Relaxed surfaces of CsBa4WNb5O20 (Pmmm)

Miller indices refer to the conventional cell with roughly a = 5.6 Å, b = 5.6 Å, c = 15.9 Å. A slab's termination, or an adsorbate's site, needn't be the most stable one. Unless it was free, the lattice is the bulk crystal's, which may come from another functional.

A (001) slab (8 Ba, 2 Cs, 10 Nb, 40 O and 2 W atoms), relaxed in r2SCAN with the first 28 atoms held:
62
Lattice="7.8294 0 0 0.001 7.8294 0 0 0 33.2411" pbc="T T F"
Ba 1.958 1.957 14.142
Ba 5.872 1.957 14.138
Ba 1.958 5.872 14.138
Ba 5.873 5.872 14.142
O 0 0 14.729
O 3.915 0 14.684
O 0.001 3.915 14.684
O 3.915 3.915 14.729
W 0 0 16.621
O 1.918 0 16.621
Nb 3.915 0 16.621
O 5.912 0 16.621
O 0 1.918 16.621
O 3.915 1.997 16.621
Nb 0.001 3.915 16.621
O 1.997 3.915 16.621
W 3.915 3.915 16.621
O 5.833 3.915 16.621
O 3.915 5.832 16.621
O 0.001 5.912 16.621
O 0 0 18.512
O 3.915 3.915 18.512
O 3.915 0 18.557
O 0.001 3.915 18.557
Ba 1.958 1.957 19.099
Ba 5.872 1.957 19.103
Ba 1.958 5.872 19.103
Ba 5.873 5.872 19.099
Cs 5.873 5.872 8.583
O 3.988 3.988 9.981
O 7.756 3.989 10.004
O 3.99 7.755 10.004
O 7.758 7.757 9.981
Nb 3.918 3.918 11.695
Nb 7.826 3.919 11.718
Nb 3.92 7.826 11.718
Nb 7.827 7.826 11.695
O 3.917 1.961 12.23
O 7.827 1.954 12.23
O 1.961 3.917 12.23
O 1.955 7.827 12.23
O 5.867 3.922 12.268
O 3.922 5.867 12.268
O 7.823 5.877 12.268
O 5.878 7.823 12.268
O 1.952 0.007 20.974
O 5.876 0.002 21.011
O 0.007 1.952 20.974
O 3.908 1.963 20.974
O 1.963 3.908 20.974
O 5.869 3.912 21.011
O 0.003 5.876 21.011
O 3.913 5.868 21.011
Nb 0.003 0.003 21.546
Nb 3.911 0.004 21.523
Nb 0.004 3.911 21.523
Nb 3.912 3.912 21.546
O 3.841 0.074 23.237
O 0.075 3.841 23.237
O 0.073 0.073 23.26
O 3.842 3.842 23.26
Cs 1.958 1.957 24.658
